Relaxed structures: amorphous Sn48Zn38Ga14 oxide

A learned potential made each cell by melting and quenching, and DFT then relaxed it at 0 K.

A cell of the glass, with its volume free (Ga6O62Sn19Zn15), relaxed in r2SCAN+rVV10:
102
Lattice="10.7434 0 0 0 10.7434 0 0 0 10.7434" pbc="T T T"
O 10.059 3.581 0.035
O 0.947 8.683 0.122
O 3.397 0.001 0.157
O 4.224 2.686 0.196
Sn 6.435 2.884 0.335
O 6.07 0.88 0.482
Zn 1.287 4.207 0.488
O 1.32 2.027 0.574
Zn 8.94 5.03 0.686
Sn 4.62 5.917 0.689
Zn 7.64 7.634 0.85
Zn 10.081 1.793 0.958
Sn 2.843 9.014 1.13
Ga 0.196 7.358 1.24
O 7.551 9.605 1.263
O 2.985 4.849 1.385
Sn 2.992 1.633 1.585
O 8.075 2.463 1.58
O 5.951 4.529 1.602
O 0.506 5.59 1.769
Ga 5.803 10.662 2.018
O 4.744 9.168 2.083
O 1.804 7.782 2.379
O 9.684 8.193 2.35
O 4.328 6.655 2.546
O 8.719 5.266 2.552
Ga 8.832 9.871 2.611
O 2.287 10.52 2.55
O 9.826 0.686 2.743
O 7.081 7.275 2.822
O 4.618 1.285 2.854
Sn 2.446 5.979 3.008
O 1.882 2.315 3.204
O 7.069 0.372 3.327
Zn 10.39 4.658 3.445
Sn 6.847 5.183 3.381
Sn 8.317 2.038 3.517
Ga 5.365 7.861 3.484
Zn 0.818 0.695 3.694
Sn 8.95 7.316 4.04
O 6.767 3.264 4.054
O 1.417 4.777 4.193
Zn 3.452 10.328 4.153
O 9.815 3.042 4.33
Ga 5.132 2.297 4.375
O 8.43 9.21 4.367
O 4.145 3.87 4.508
O 5.695 6.281 4.684
O 5.117 9.338 4.655
O 8.265 5.705 4.93
O 10.721 7.095 4.892
Sn 2.308 3.156 5.034
O 2.999 6.668 5.003
Sn 7.013 10.428 5.294
O 8.51 1.051 5.382
O 3.19 1.27 5.387
O 0.569 0.723 5.668
O 2.264 9.304 5.677
O 5.843 1.308 5.778
Sn 4.454 5.521 6.074
Sn 1.436 7.538 6.096
Sn 9.979 2.161 6.249
O 0.862 3.342 6.395
Zn 4.802 8.808 6.58
Zn 7.883 5.216 6.686
O 6.744 9.204 6.729
Sn 2.215 0.227 6.877
O 3.303 4.087 6.954
Zn 6.438 2.64 7.083
O 8.338 3.264 7.065
O 6.018 4.596 7.06
O 4.728 7.073 7.4
O 1.988 6.452 7.632
O 3.828 10.012 7.742
Zn 1.112 4.719 7.753
O 10.633 8.011 7.968
O 7.793 6.666 8.057
O 10.268 1.939 8.271
O 9.972 5.038 8.295
O 2.907 1.586 8.419
Zn 6.947 8.386 8.411
O 1.131 10.592 8.516
O 5.389 2.239 8.712
Ga 9.509 6.759 8.772
Zn 3.398 6.998 8.828
Sn 3.695 3.426 8.887
Zn 6.322 5.661 8.932
Sn 9.045 3.334 9.03
O 8.587 9.158 9.241
Sn 4.53 0.407 9.255
Zn 1.141 1.764 9.376
O 1.814 3.897 9.378
Sn 10.571 9.481 9.394
O 6.089 9.9 9.368
O 4.462 5.18 9.507
O 7.765 1.86 9.636
O 7.482 4.358 10.019
Sn 7.755 10.706 10.257
O 6.225 6.873 10.59
O 9.772 0.156 10.685
O 9.426 6.86 10.692
O 3.464 7.507 10.657

A cell of the glass, with its volume free (Ga6O62Sn19Zn15), relaxed in r2SCAN+rVV10:
102
Lattice="10.6917 0 0 0 10.6917 0 0 0 10.6917" pbc="T T T"
Zn 6.622 1.173 0.138
O 10.587 3.722 0.161
O 2.905 5.116 0.324
O 8.474 0.57 0.703
Zn 3.825 3.387 0.747
Sn 6.353 6.599 0.755
O 3.456 10.474 0.753
O 0.318 0.608 0.938
O 8.603 6.066 1.051
O 0.828 6.572 1.052
Ga 9.92 7.377 1.234
Sn 4.718 9.218 1.664
O 6.018 0.193 1.803
Zn 2.005 0.306 1.85
O 8.533 3.299 1.797
O 6.603 8.232 1.902
O 4.692 6.153 1.959
Sn 2.562 6.315 2.034
Zn 7.75 9.859 1.979
Sn 9.704 1.683 2.077
O 5.115 3.164 2.214
O 2.98 8.248 2.172
O 9.33 8.418 2.617
O 6.919 5.566 2.848
Zn 4.959 1.347 3.04
O 3.004 1.529 2.98
O 8.917 0.242 3.34
O 2.936 4.736 3.32
O 10.634 4.876 3.314
Sn 5.061 4.748 3.361
Sn 8.686 4.73 3.384
O 0.207 1.968 3.641
Zn 7.55 7.536 3.607
O 1.372 10.014 3.588
O 4.515 9.6 3.671
Ga 10.286 9.572 3.733
O 1.638 6.971 3.89
Sn 2.848 8.614 4.32
O 8.297 3.174 4.526
O 7.299 9.182 4.566
Ga 7.599 0.281 4.74
O 6.04 1.23 4.715
Sn 2.016 1.491 4.664
Sn 1.405 5.098 4.666
O 8.513 6.293 4.777
O 4.408 7.306 5.096
O 5.636 4.689 5.251
Zn 9.965 2.306 5.423
Zn 5.624 8.798 5.37
O 10.043 8.914 5.393
O 3.735 2.579 5.551
O 1.262 3.314 5.629
O 3.252 10.679 5.63
Ga 9.778 7.159 5.755
Zn 7.213 3.695 6.034
O 8.687 0.739 6.156
O 0.827 0.837 6.193
O 2.901 5.339 6.226
O 1.969 8.477 6.197
O 0.305 5.876 6.27
Sn 4.888 1.09 6.385
Sn 4.935 5.984 6.647
O 9.144 3.243 7.024
O 6.395 7.468 7.045
Zn 9.398 9.745 7.044
O 5.57 9.973 6.966
Sn 2.833 3.479 7.151
Zn 2.078 6.864 7.182
Sn 1.967 10.213 7.207
O 6.365 2.242 7.39
O 9.263 7.659 7.52
Zn 10.388 4.561 7.62
O 6.806 4.91 7.617
O 3.381 1.574 7.892
Sn 8.352 1.682 7.99
O 4.383 4.389 8.113
O 4.081 7.193 8.089
Sn 7.764 6.552 8.247
O 0.349 9.703 8.383
O 1.32 3.798 8.454
O 8.357 10.461 8.644
Sn 5.324 8.777 8.667
O 3.247 9.78 8.7
Ga 5.949 3.609 8.912
Zn 0.04 7.808 8.936
O 1.504 6.64 9
O 10.256 1.523 9.052
O 9.274 5.425 9.073
O 7.699 2.736 9.627
O 6.964 7.648 9.681
O 5.642 10.487 9.699
Sn 3.834 0.78 9.756
Ga 0.877 2.541 9.8
Zn 3.375 6.61 9.797
Sn 9.864 10.486 10.042
O 5.105 2.396 10.171
Zn 1.013 5.238 10.286
O 6.591 4.905 10.382
O 9.824 8.544 10.493
O 2.464 2.107 10.558
Sn 8.612 4.283 10.661
O 4.682 7.881 10.651

A cell of the glass, with its volume free (Ga4O59Sn19Zn15), relaxed in r2SCAN+rVV10:
97
Lattice="10.656 0 0 0 10.656 0 0 0 10.656" pbc="T T T"
Ga 4.252 9.496 0.083
O 7.52 10.252 0.164
O 5.592 2.182 0.286
O 3.788 6.128 0.398
O 8.159 7.27 0.37
O 0.812 3.902 0.587
Sn 7.424 1.55 0.727
Sn 8.018 5.26 0.688
O 2.958 1.184 0.815
Sn 1.15 1.893 0.84
Zn 9.775 9.954 1.165
Ga 7.002 8.614 1.271
Ga 1.879 7.816 1.365
O 8.186 3.343 1.484
O 10.034 1.177 1.55
O 4.877 10.181 1.689
O 0.268 8.529 1.8
Zn 4.466 5.273 1.859
Sn 4.554 1.493 1.995
O 9.629 5.807 1.958
O 6.522 5.36 2.058
O 1.705 6.134 2.155
O 8.477 9.108 2.403
O 6.657 1.508 2.609
O 4.372 3.472 2.628
Sn 0.5 4.576 2.638
O 1.401 2.659 2.814
O 6.077 7.994 2.757
O 2.965 8.322 2.76
Zn 6.601 3.464 2.893
Zn 9.145 2.284 3.044
Sn 9.621 7.587 3.018
Zn 4.639 9.17 3.31
O 4.365 5.927 3.707
O 3.731 1.347 3.911
O 9.781 3.903 3.935
Sn 6.339 6.383 3.901
Sn 2.58 6.81 3.98
Zn 0.834 1.262 4.332
Sn 3.066 3.261 4.251
O 1.812 4.906 4.312
O 8.332 6.771 4.361
O 9.571 1.185 4.545
O 0.422 7.527 4.528
O 6.812 4.41 4.552
O 1.562 10.233 4.848
O 4.215 9.259 5.123
Zn 8.797 5.043 5.261
O 6.735 1.646 5.362
Zn 3.409 0.282 5.575
O 1.679 2.536 5.588
O 8.915 9.45 5.636
O 6.072 7.058 5.762
O 4.168 3.725 5.905
Sn 0.273 9.2 5.886
Sn 8.335 0.761 6.034
O 2.762 6.933 5.967
Sn 6.085 3.345 6.15
Zn 7.538 8.267 6.248
Zn 0.959 6.179 6.267
Zn 0.089 3.254 6.45
O 10.177 5.087 6.622
Sn 4.417 8.015 6.649
O 7.469 4.699 7.021
O 5.978 9.214 7.162
O 0.338 0.037 7.301
O 3.504 1.19 7.305
O 9.203 2.254 7.27
Zn 2.781 3.013 7.341
O 0.356 7.841 7.366
O 2.972 9.017 7.841
O 8.049 0.01 7.966
O 6.318 2.525 7.995
Zn 6.87 6.248 8.125
O 4.957 6.629 8.103
Zn 2.139 0.292 8.224
O 1.026 3.374 8.23
O 7.96 7.838 8.329
Sn 7.997 3.478 8.573
O 2.301 5.875 8.703
Sn 9.806 0.594 8.827
Sn 1.76 7.818 8.823
O 3.789 3.496 8.978
Sn 6.615 9.564 8.987
Zn 4.79 1.828 9.082
Sn 0.612 4.841 9.432
Sn 4.297 5.303 9.4
O 4.901 10.591 9.406
O 9.22 4.772 9.62
Ga 9.3 7.792 9.625
O 0.922 1.027 9.689
O 6.654 4.894 9.73
O 8.643 1.989 9.83
O 0.262 6.862 9.906
O 9.984 9.491 9.864
O 5.754 8.347 10.449
O 2.551 8.676 10.523

A cell of the glass, with its volume free (Ga6O62Sn19Zn15), relaxed in r2SCAN+rVV10:
102
Lattice="10.8673 0 0 0 10.8673 0 0 0 10.8673" pbc="T T T"
O 5.058 3.036 0.047
O 8.861 1.744 0.157
Sn 4.784 1.054 0.306
Sn 6.897 8.185 0.329
O 5.021 9.363 0.31
Zn 8.472 3.828 0.513
O 0.525 10.046 0.542
O 2.004 4.822 0.604
Ga 0.5 3.739 0.725
O 2.861 7.283 0.975
Ga 1.312 0.726 1.082
O 8.493 7.1 1.234
O 3.147 0.506 1.37
Sn 7.723 0.698 1.453
Sn 0.823 8.356 1.727
O 7.552 9.593 1.841
Zn 5.676 3.383 1.888
O 5.795 7.421 1.943
O 5.909 1.375 1.989
Sn 4.106 8.519 1.971
O 7.589 3.746 2.165
Sn 2.697 5.65 2.325
O 10.728 3.419 2.444
O 4.487 4.626 2.739
O 0.847 6.593 2.665
Ga 8.646 8.206 2.677
O 2.314 9.252 2.676
O 0.925 0.842 2.924
O 10.236 9.033 2.977
O 8.811 1.187 3.051
O 4.725 9.989 3.198
Zn 5.703 6.112 3.364
Sn 3.021 0.153 3.51
O 3.665 6.991 3.544
O 3.163 2.146 3.558
Sn 8.84 3.226 3.661
O 1.964 4.544 3.835
Zn 10.223 10.818 3.819
Sn 1.223 2.679 3.882
Zn 6.222 9.146 3.998
O 9.141 5.228 4.141
O 7.581 7.766 4.088
Zn 0.166 5.629 4.186
Zn 3.876 3.826 4.539
O 10.356 2.736 4.935
O 6.375 5.352 4.978
O 7.603 2.578 5.189
O 1.951 10.734 5.173
O 6.598 10.497 5.321
Ga 3.432 7.109 5.424
Sn 8.085 6.353 5.52
O 4.89 8.229 5.457
O 9.808 0.245 5.689
O 1.79 2.653 5.902
O 4.809 2.881 5.869
O 3.434 5.386 6.074
O 0.56 5.482 6.075
O 9.567 7.587 6.136
Sn 7.908 0.821 6.224
O 1.971 8.032 6.228
Sn 6.431 3.837 6.416
Sn 0.036 1.75 6.715
Sn 5.811 9.315 6.844
O 8.174 4.806 6.908
O 7.1 7.549 7.045
Sn 2.303 9.956 6.961
O 4.22 10.642 6.998
Sn 1.977 4.366 7.09
Sn 0.362 7.115 7.207
Zn 4.4 1.696 7.383
O 6.511 1.953 7.634
O 7.545 10.174 7.684
O 9.112 1.587 7.767
O 1.209 0.573 7.866
O 0.378 3.319 8.01
O 5.66 4.94 8.038
Sn 8.641 8.449 8.039
O 10.614 8.903 8.035
O 3.175 3.174 8.272
O 4.985 8.416 8.418
O 1.372 5.907 8.509
Zn 9.852 4.398 8.689
Zn 7.537 5.511 8.702
O 9.418 6.481 8.668
Ga 5.146 6.641 8.742
O 2.304 9.058 8.786
Zn 2.054 1.832 9.174
Sn 7.768 1.767 9.259
O 3.77 0.749 9.488
O 7.985 3.752 9.485
Zn 4.419 4.075 9.489
Zn 3.954 9.625 9.535
O 3.773 5.909 9.664
Zn 0.608 9.352 9.66
O 6.549 6.619 9.992
O 8.373 8.82 9.98
Ga 2.081 6.346 10.227
O 6.643 0.531 10.401
Zn 9.663 6.7 10.629
O 10.092 4.703 10.722
O 0.58 7.491 10.728
O 1.094 2.149 10.844

A cell of the glass, with its volume free (Ga6O62Sn19Zn15), relaxed in r2SCAN+rVV10:
102
Lattice="10.786 0 0 0 10.786 0 0 0 10.786" pbc="T T T"
O 9.498 5.978 0.025
Sn 0.182 10.115 0.133
Sn 0.679 5.438 0.239
O 3.102 1.638 0.346
O 7.142 4.638 0.446
Ga 7.119 0.071 0.491
O 0.242 1.362 0.491
O 6.17 1.853 0.692
O 2.552 6.101 0.67
Sn 3.596 10.616 0.728
O 7.327 9.033 0.946
Sn 7.992 2.864 1.031
O 5.332 6.53 1.013
Zn 2.45 7.826 1.306
O 4.234 8.775 1.329
O 1.818 9.753 1.35
O 1.443 3.994 1.38
Sn 9.212 7.763 1.431
O 8.234 0.898 1.812
O 9.726 3.302 1.978
O 0.162 6.69 1.965
O 10.135 9.517 1.988
O 4.854 4.065 2.088
Sn 0.815 2.316 2.186
Sn 6.376 5.409 2.238
Zn 3.063 4.612 2.287
Zn 5.102 2.184 2.455
O 4.207 0.333 2.637
O 7.815 7.043 2.679
O 7.416 3.795 2.891
Ga 0.898 9.498 3.145
O 2.783 2.645 3.209
O 2.144 7.969 3.215
O 1.022 0.581 3.342
Zn 4.057 8.904 3.311
Ga 7.953 0.671 3.652
O 6.293 1.478 3.905
Sn 9.156 3.857 3.912
O 0.299 3.071 4.028
O 2.539 5.412 4.056
O 5.929 6.156 4.06
Sn 0.854 6.631 4.084
Sn 2.915 0.901 4.163
Ga 6.913 7.817 4.348
O 9.879 5.691 4.388
O 10.712 8.434 4.4
O 8.08 9.778 4.402
O 8.977 1.87 4.658
O 5.315 8.74 4.73
O 2.842 9.805 4.692
Zn 1.911 3.829 4.936
Zn 6.091 4.883 5.464
Ga 5.841 1.76 5.621
O 7.951 4.229 5.608
O 2.004 1.951 5.711
Sn 9.449 9.15 5.74
Sn 10.675 1.983 5.839
O 4.256 0.788 5.931
Zn 3.306 6.039 5.921
O 8.055 7.61 5.859
Ga 4.18 9.596 6.093
O 10.782 10.774 6.05
O 4.991 3.33 6.15
O 0.201 3.985 6.241
Zn 8.919 5.858 6.162
O 1.426 6.524 6.171
O 5.032 6.138 6.722
O 7.02 1.24 6.904
O 2.719 4.281 7.124
Sn 3.254 2.313 7.333
Zn 7.965 2.952 7.27
O 2.744 9.218 7.283
O 10.408 8.703 7.427
O 5.599 9.395 7.396
O 9.673 2.188 7.559
Sn 0.877 5.155 7.683
Sn 1.03 10.23 7.814
Zn 5.106 4.563 7.929
Zn 5.854 7.489 7.85
O 9.555 5.795 8.009
O 1.61 1.457 8.21
O 7.016 4.345 8.175
Sn 6.12 0.238 8.425
O 4.631 1.578 8.589
Zn 10.083 7.511 8.872
Zn 2.657 7.985 8.859
O 10.363 0.143 9.143
O 1.193 6.592 9.133
Sn 10.592 2.159 9.355
O 0.679 4.017 9.426
O 7.092 7.105 9.378
O 4.412 7.44 9.394
O 4.178 4.133 9.487
Sn 8.104 5.239 9.545
O 7.691 0.372 9.565
O 1.744 9.548 9.646
O 8.898 3.132 10.013
O 5.311 10.189 10.289
Zn 4.63 2.575 10.416
Zn 4.156 5.694 10.461
O 9.866 8.502 10.455
Sn 5.795 8.146 10.765

A cell of the glass, with its volume free (Ga6O62Sn19Zn15), relaxed in r2SCAN+rVV10:
102
Lattice="10.7779 0 0 0 10.7779 0 0 0 10.7779" pbc="T T T"
Sn 7.298 6.793 0.188
O 8.099 2.7 0.289
O 5.154 1.584 0.412
O 10.287 8.586 0.403
O 8.908 5.572 0.465
Zn 1.163 2.09 0.675
Ga 4.421 3.249 0.77
O 1.923 0.349 0.932
O 9.789 0.358 1.133
O 2.571 3.384 1.17
Sn 3.963 7.622 1.17
O 2.9 5.886 1.324
O 5.633 6.446 1.322
O 2.196 8.518 1.289
O 10.436 3.161 1.484
Sn 8.746 9.39 1.471
O 4.694 9.392 1.93
O 7.972 7.561 1.966
O 5.55 3.783 2.079
O 7.407 0.103 2.231
Sn 8.844 1.781 2.207
Zn 9.562 4.842 2.255
Zn 2.849 10.19 2.367
Zn 2.312 4.619 2.745
O 8.253 3.528 2.879
Sn 5.316 5.513 3.116
O 4.035 7.045 3.418
Sn 5.931 10.094 3.408
Zn 5.128 2.534 3.547
O 9.35 9.093 3.491
O 4.466 0.743 3.579
O 9.781 6.108 3.588
Sn 8.288 7.336 3.939
O 7.032 5.636 4.047
O 9.603 1.233 4.125
O 4.041 4.21 4.059
O 6.5 8.278 4.207
O 2.217 9.88 4.181
O 1.331 4.395 4.34
Zn 0.33 9.188 4.251
Ga 7.897 4.042 4.626
Zn 0.241 2.545 4.739
O 1.194 7.537 4.735
O 2.13 2.068 4.771
O 6.551 2.758 4.784
Zn 0.197 5.795 5.036
Sn 3.097 7.854 5.023
O 6.945 10.615 5.156
Sn 3.258 0.495 5.316
O 4.496 9.378 5.325
O 9.623 3.896 5.385
Sn 2.904 3.861 5.703
Sn 8.868 0.298 5.861
O 8.196 7.262 6.007
O 2.893 5.965 6.088
O 10.432 9.7 6.091
O 4.283 2.025 6.229
Sn 6.409 8.829 6.249
O 7.371 4.392 6.567
Sn 6.123 2.729 6.737
O 10.472 1.721 6.807
O 7.955 1.787 6.931
O 10.617 6.377 6.886
O 2.281 0.272 7.06
Ga 9.244 3.166 7.05
O 4.657 4.305 7.244
Zn 9.585 8.188 7.161
O 2.817 8.296 7.159
O 8.101 9.605 7.23
O 5.919 6.984 7.297
O 1.897 3.498 7.396
Zn 1.093 9.58 7.465
Sn 1.631 6.613 7.591
Sn 7.821 5.96 7.677
O 5.526 9.659 7.918
Sn 1.244 1.69 8.121
Zn 3.893 2.959 8.535
O 9.088 4.324 8.472
Ga 4.048 8.82 8.549
O 5.812 2.377 8.67
Sn 4.815 5.794 8.666
O 8.773 7.256 8.84
O 0.868 8.024 8.934
O 2.786 5.887 8.956
Zn 7.184 9.606 8.997
O 0.421 10.663 9.071
O 6.688 5.566 9.432
O 2.654 1.939 9.526
O 7.803 0.447 9.697
O 10.748 2.326 9.683
O 3.07 9.795 9.697
Zn 9.62 0.694 9.893
O 4.601 7.534 9.867
O 4.2 4.333 10.082
Zn 10.319 6.919 10.086
Ga 6.733 1.818 10.151
O 0.533 5.162 10.26
Sn 9.667 3.885 10.356
Zn 3.657 0.594 10.542
Ga 2.352 4.951 10.59
Sn 1.238 9.457 10.556
O 7.372 8.766 10.697
